Relaxed surfaces of Ni5Zn2Sb (Cmmm)

Miller indices refer to the conventional cell with roughly a = 7.6 Å, b = 6.8 Å, c = 3.8 Å. A slab's termination, or an adsorbate's site, needn't be the most stable one. Unless it was free, the lattice is the bulk crystal's, which may come from another functional.

A (221) slab (20 Ni, 4 Sb and 8 Zn atoms), relaxed in RPBE with the first 16 atoms held:
32
Lattice="5.2358 0 0 0.78 9.3316 0 0 0 21.0196" pbc="T T F"
Zn 3.926 4.219 9.294
Sb 2.228 1.793 9.433
Ni 4.846 1.793 9.433
Ni 2.618 6.459 9.433
Ni 5.236 6.459 9.433
Ni 4.082 8.818 9.394
Ni 1.154 4.1 9.472
Zn 1.309 8.699 9.572
Zn 3.926 7.449 11.447
Ni 3.302 2.716 11.548
Ni 1.838 0.357 11.587
Ni 4.456 0.357 11.587
Sb 2.228 5.023 11.587
Ni 4.846 5.023 11.587
Ni 1.154 7.33 11.626
Zn 0.529 2.597 11.726
Sb 3.042 7.85 7.016
Zn 3.933 1.041 7.057
Zn 1.349 5.427 7.312
Ni 4.061 5.539 7.319
Ni 1.138 0.802 7.429
Ni 2.657 3.242 7.397
Ni 5.28 3.212 7.388
Ni 5.641 7.884 7.411
Ni 1.799 3.574 13.623
Ni 4.412 3.604 13.632
Ni 3.318 6.014 13.59
Ni 4.83 8.264 13.608
Ni 0.394 1.277 13.701
Zn 3.106 1.389 13.707
Zn 0.523 5.775 13.962
Sb 2.193 8.297 14.003

A (221) slab (20 Ni, 4 Sb and 8 Zn atoms), relaxed in RPBE with the first 16 atoms held:
32
Lattice="5.2358 0 0 0.78 9.3316 0 0 0 21.0196" pbc="T T F"
Zn 3.933 1.041 5.807
Sb 3.042 7.85 5.766
Ni 2.657 3.242 6.147
Ni 5.28 3.212 6.138
Zn 1.349 5.427 6.062
Ni 4.061 5.539 6.069
Ni 1.138 0.802 6.179
Ni 5.641 7.884 6.161
Zn 3.926 4.219 8.044
Ni 4.082 8.818 8.144
Sb 2.228 1.793 8.183
Ni 4.846 1.793 8.183
Ni 1.154 4.1 8.222
Ni 2.618 6.459 8.183
Ni 5.236 6.459 8.183
Zn 1.309 8.699 8.322
Zn 3.919 7.501 10.194
Ni 4.451 0.412 10.318
Ni 3.266 2.755 10.27
Sb 2.17 5.114 10.293
Ni 4.803 5.07 10.301
Ni 1.844 0.368 10.411
Zn 0.501 2.651 10.375
Ni 1.212 7.463 10.515
Ni 1.751 3.642 12.306
Ni 4.378 3.675 12.332
Ni 3.259 6.106 12.298
Ni 0.37 1.372 12.404
Ni 4.791 8.362 12.365
Zn 3.084 1.473 12.453
Zn 5.701 5.856 12.668
Sb 2.172 8.396 12.852

A (221) slab with H added as an adsorbate (1 H, 40 Ni, 8 Sb and 16 Zn atoms), relaxed in RPBE with the first 32 atoms held:
65
Lattice="-4.4558 9.3316 0 -10.4716 0 0 0 0 21.0196" pbc="T T F"
Zn -6.538 1.041 5.807
Zn -1.303 1.041 5.807
Sb -12.665 7.85 5.766
Sb -7.429 7.85 5.766
Ni -10.427 3.212 6.138
Ni -7.815 3.242 6.147
Ni -5.192 3.212 6.138
Ni -2.579 3.242 6.147
Zn -9.122 5.427 6.062
Zn -3.886 5.427 6.062
Ni -11.646 5.539 6.069
Ni -6.41 5.539 6.069
Ni -9.334 0.802 6.179
Ni -4.098 0.802 6.179
Ni -10.066 7.884 6.161
Ni -4.83 7.884 6.161
Zn -11.781 4.219 8.044
Zn -6.545 4.219 8.044
Ni -11.626 8.818 8.144
Ni -6.39 8.818 8.144
Ni -10.862 1.793 8.183
Sb -8.244 1.793 8.183
Ni -5.626 1.793 8.183
Sb -3.008 1.793 8.183
Ni -9.317 4.1 8.222
Ni -4.082 4.1 8.222
Ni -13.09 6.459 8.183
Ni -10.472 6.459 8.183
Ni -7.854 6.459 8.183
Ni -5.236 6.459 8.183
Zn -14.398 8.699 8.322
Zn -9.162 8.699 8.322
Zn -11.793 7.506 10.192
Zn -6.558 7.5 10.19
Ni -6.022 0.414 10.316
Ni -0.786 0.415 10.321
Ni -7.213 2.759 10.273
Ni -1.971 2.765 10.266
Ni -10.92 5.074 10.296
Sb -8.314 5.106 10.304
Ni -5.673 5.072 10.3
Sb -3.07 5.119 10.286
Ni -8.632 0.373 10.414
Ni -3.389 0.367 10.407
Zn -9.974 2.647 10.374
Zn -4.739 2.653 10.369
Ni -9.264 7.461 10.507
Ni -4.029 7.466 10.514
Ni -8.718 3.627 12.345
Ni -3.477 3.65 12.294
Ni -6.082 3.683 12.329
Ni -12.467 6.113 12.289
Ni -7.208 6.11 12.294
Ni -10.086 1.392 12.441
Ni -4.851 1.375 12.397
Zn -7.364 1.469 12.445
Zn -2.15 1.474 12.441
Ni -11.306 3.671 12.377
Ni -10.916 8.364 12.362
Ni -5.687 8.36 12.361
Zn -10.024 5.884 12.644
Zn -4.766 5.863 12.665
Sb -13.542 8.401 12.852
Sb -8.303 8.397 12.854
H -10.021 2.914 13.246

A (221) slab with H added as an adsorbate (1 H, 40 Ni, 8 Sb and 16 Zn atoms), relaxed in RPBE with the first 32 atoms held:
65
Lattice="-4.4558 9.3316 0 -10.4716 0 0 0 0 21.0196" pbc="T T F"
Zn -6.538 1.041 5.807
Zn -1.303 1.041 5.807
Sb -12.665 7.85 5.766
Sb -7.429 7.85 5.766
Ni -10.427 3.212 6.138
Ni -7.815 3.242 6.147
Ni -5.192 3.212 6.138
Ni -2.579 3.242 6.147
Zn -9.122 5.427 6.062
Zn -3.886 5.427 6.062
Ni -11.646 5.539 6.069
Ni -6.41 5.539 6.069
Ni -9.334 0.802 6.179
Ni -4.098 0.802 6.179
Ni -10.066 7.884 6.161
Ni -4.83 7.884 6.161
Zn -11.781 4.219 8.044
Zn -6.545 4.219 8.044
Ni -11.626 8.818 8.144
Ni -6.39 8.818 8.144
Ni -10.862 1.793 8.183
Sb -8.244 1.793 8.183
Ni -5.626 1.793 8.183
Sb -3.008 1.793 8.183
Ni -9.317 4.1 8.222
Ni -4.082 4.1 8.222
Ni -13.09 6.459 8.183
Ni -10.472 6.459 8.183
Ni -7.854 6.459 8.183
Ni -5.236 6.459 8.183
Zn -14.398 8.699 8.322
Zn -9.162 8.699 8.322
Zn -11.799 7.487 10.203
Zn -6.553 7.497 10.192
Ni -6.022 0.408 10.317
Ni -0.788 0.411 10.316
Ni -7.19 2.746 10.264
Ni -1.972 2.754 10.261
Ni -10.899 5.063 10.289
Sb -8.292 5.105 10.29
Ni -5.655 5.066 10.31
Sb -3.055 5.114 10.282
Ni -8.627 0.362 10.41
Ni -3.393 0.366 10.412
Zn -9.979 2.653 10.38
Zn -4.718 2.657 10.386
Ni -9.268 7.453 10.506
Ni -4.023 7.452 10.519
Ni -8.735 3.64 12.299
Ni -6.109 3.672 12.332
Ni -7.233 6.111 12.299
Ni -10.114 1.368 12.398
Ni -4.88 1.379 12.402
Zn -7.402 1.471 12.45
Zn -2.167 1.476 12.45
Ni -11.333 3.667 12.397
Ni -3.489 3.681 12.366
Ni -12.507 6.033 12.395
Ni -10.937 8.35 12.359
Ni -5.691 8.368 12.363
Zn -10.019 5.864 12.651
Zn -4.806 5.875 12.671
Sb -13.544 8.39 12.85
Sb -8.316 8.399 12.843
H -2.18 4.472 13.157
